Relaxed point defects in Nb7C6 (R-3m)

Each is one defect in a periodic cell, named by the atoms that it adds and removes. Nearby atoms may have rearranged, and its site needn't be the most stable one. Unless it was free, the lattice is the bulk crystal's, which may come from another functional.

O in place of one C atom (C41Nb49O), relaxed in r2SCAN:
91
Lattice="6.3315 5.4833 0 -7.9144 2.7416 0 -15.8288 -12.7943 17.865" pbc="T T T"
Nb -4.774 2.709 0.029
Nb 1.583 2.742 0.03
Nb -1.597 2.779 0.026
Nb 3.207 5.476 0.026
C -4.776 0.913 1.301
C -1.568 0.891 1.3
C -6.338 3.634 1.306
C -3.151 3.68 1.3
C -0.014 3.672 1.307
C 3.188 3.66 1.306
O -1.58 6.397 1.344
Nb -4.797 -0.9 2.547
Nb -3.167 1.829 2.539
Nb 0.013 1.783 2.547
Nb -4.717 4.606 2.549
Nb -1.691 -0.862 2.66
Nb -6.235 1.899 2.661
Nb -1.574 4.45 2.661
C -9.49 0.006 3.879
C -6.338 0.003 3.878
C -3.163 -0.009 3.887
C -7.912 2.735 3.88
C -4.756 2.744 3.888
C -1.577 2.75 3.887
C 1.584 2.742 3.885
Nb -9.526 -1.829 5.184
Nb -6.321 -1.823 5.212
Nb -3.163 -1.837 5.21
Nb -7.912 0.914 5.184
Nb -4.728 0.89 5.183
Nb -1.567 0.942 5.18
Nb -6.338 3.66 5.208
C -6.327 -3.652 6.519
C -11.083 -0.913 6.52
C -7.917 -0.913 6.515
C -4.746 -0.918 6.518
C -1.578 -0.911 6.516
C -6.329 1.824 6.516
C -3.164 1.828 6.52
Nb -14.25 -2.743 7.681
Nb -11.078 -2.74 7.676
Nb -7.913 -2.743 7.674
Nb -4.745 -2.742 7.673
Nb -9.488 -0.003 7.683
Nb -6.328 0.007 7.681
Nb -3.165 0 7.675
Nb -14.251 -4.571 10.181
Nb -11.084 -4.569 10.179
Nb -7.918 -4.57 10.188
Nb -12.665 -1.827 10.186
Nb -9.502 -1.829 10.187
Nb -6.333 -1.829 10.179
Nb -3.166 -1.832 10.185
C -11.082 -0.916 11.35
C -14.244 -6.396 11.352
C -11.083 -6.394 11.351
C -15.831 -3.65 11.352
C -12.666 -3.659 11.352
C -9.495 -3.657 11.353
C -6.338 -3.658 11.353
Nb -11.082 -8.237 12.667
Nb -15.843 -5.477 12.668
Nb -12.667 -5.484 12.663
Nb -9.503 -5.486 12.667
Nb -14.241 -2.745 12.666
Nb -11.073 -2.738 12.666
Nb -7.916 -2.736 12.667
C -18.999 -7.307 13.979
C -15.832 -7.317 13.979
C -12.666 -7.311 13.968
C -9.493 -7.311 13.98
C -14.244 -4.568 13.969
C -11.081 -4.573 13.969
C -7.916 -4.57 13.978
Nb -15.853 -9.196 15.304
Nb -12.699 -9.089 15.303
Nb -17.412 -6.399 15.306
Nb -14.266 -6.374 15.284
Nb -11.088 -6.429 15.281
Nb -15.767 -3.651 15.304
Nb -12.632 -3.651 15.284
C -15.831 -10.971 16.562
C -20.574 -8.225 16.563
C -17.412 -8.214 16.576
C -14.248 -8.221 16.563
C -11.071 -8.231 16.577
C -15.839 -5.488 16.575
C -12.664 -5.483 16.556
Nb -15.827 -12.689 17.768
Nb -19.086 -7.361 17.768
Nb -15.741 -7.365 17.768
